Relaxed crystal structures

Eu3BN3 (P4/mmm), relaxed in r2SCAN:
{"group": "P4/mmm", "cell": {"a": 3.725, "c": 8.031}, "sites": [["Eu", "1a", 0, 0, 0], ["Eu", "2h", 0.5, 0.5, 0.2909], ["B", "1b", 0, 0, 0.5], ["N", "1c", 0.5, 0.5, 0], ["N", "2g", 0, 0, 0.3306]]}

Eu2TiN3H (Immm), relaxed in r2SCAN:
{"group": "Immm", "cell": {"a": 3.902, "b": 3.61, "c": 12.649}, "sites": [["Eu", "4i", 0, 0, 0.3506], ["Ti", "2a", 0, 0, 0], ["N", "4i", 0, 0, 0.1608], ["N", "2b", 0.5, 0, 0], ["H", "2d", 0, 0.5, 0]]}

Eu2SiN3H (Immm), relaxed in r2SCAN:
{"group": "Immm", "cell": {"a": 3.682, "b": 3.616, "c": 12.084}, "sites": [["Eu", "4i", 0, 0, 0.3527], ["Si", "2a", 0, 0, 0], ["N", "4i", 0, 0, 0.1526], ["N", "2b", 0.5, 0, 0], ["H", "2d", 0, 0.5, 0]]}

Eu2RuN2H2 (I4/mmm), relaxed in r2SCAN:
{"group": "I4/mmm", "cell": {"a": 3.601, "c": 12.865}, "sites": [["Eu", "4e", 0, 0, 0.3475], ["Ru", "2a", 0, 0, 0], ["N", "4e", 0, 0, 0.1604], ["H", "4c", 0, 0.5, 0]]}

Eu2ReC3H (Immm), relaxed in r2SCAN:
{"group": "Immm", "cell": {"a": 3.97, "b": 3.788, "c": 12.917}, "sites": [["Eu", "4i", 0, 0, 0.3544], ["Re", "2a", 0, 0, 0], ["C", "4i", 0, 0, 0.1554], ["C", "2b", 0.5, 0, 0], ["H", "2d", 0, 0.5, 0]]}

Eu2FeN2H2 (I4/mmm), relaxed in r2SCAN:
{"group": "I4/mmm", "cell": {"a": 3.642, "c": 12.347}, "sites": [["Eu", "4e", 0, 0, 0.3505], ["Fe", "2a", 0, 0, 0], ["N", "4e", 0, 0, 0.1521], ["H", "4c", 0, 0.5, 0]]}

Eu4Cr2N5H3 (Pmmm), relaxed in r2SCAN:
{"group": "Pmmm", "cell": {"a": 3.707, "b": 3.599, "c": 12.621}, "sites": [["Eu", "2q", 0, 0, 0.3447], ["Eu", "2t", 0.5, 0.5, 0.1485], ["Cr", "1a", 0, 0, 0], ["Cr", "1h", 0.5, 0.5, 0.5], ["N", "2q", 0, 0, 0.1613], ["N", "2t", 0.5, 0.5, 0.3475], ["N", "1b", 0.5, 0, 0], ["H", "1e", 0, 0.5, 0], ["H", "1d", 0.5, 0, 0.5], ["H", "1g", 0, 0.5, 0.5]]}

Eu2SiN3H (Immm), relaxed in HSE06:
{"group": "Immm", "cell": {"a": 3.689, "b": 3.522, "c": 12.024}, "sites": [["Eu", "4i", 0, 0, 0.3525], ["Si", "2a", 0, 0, 0], ["N", "4i", 0, 0, 0.1553], ["N", "2b", 0.5, 0, 0], ["H", "2d", 0, 0.5, 0]]}
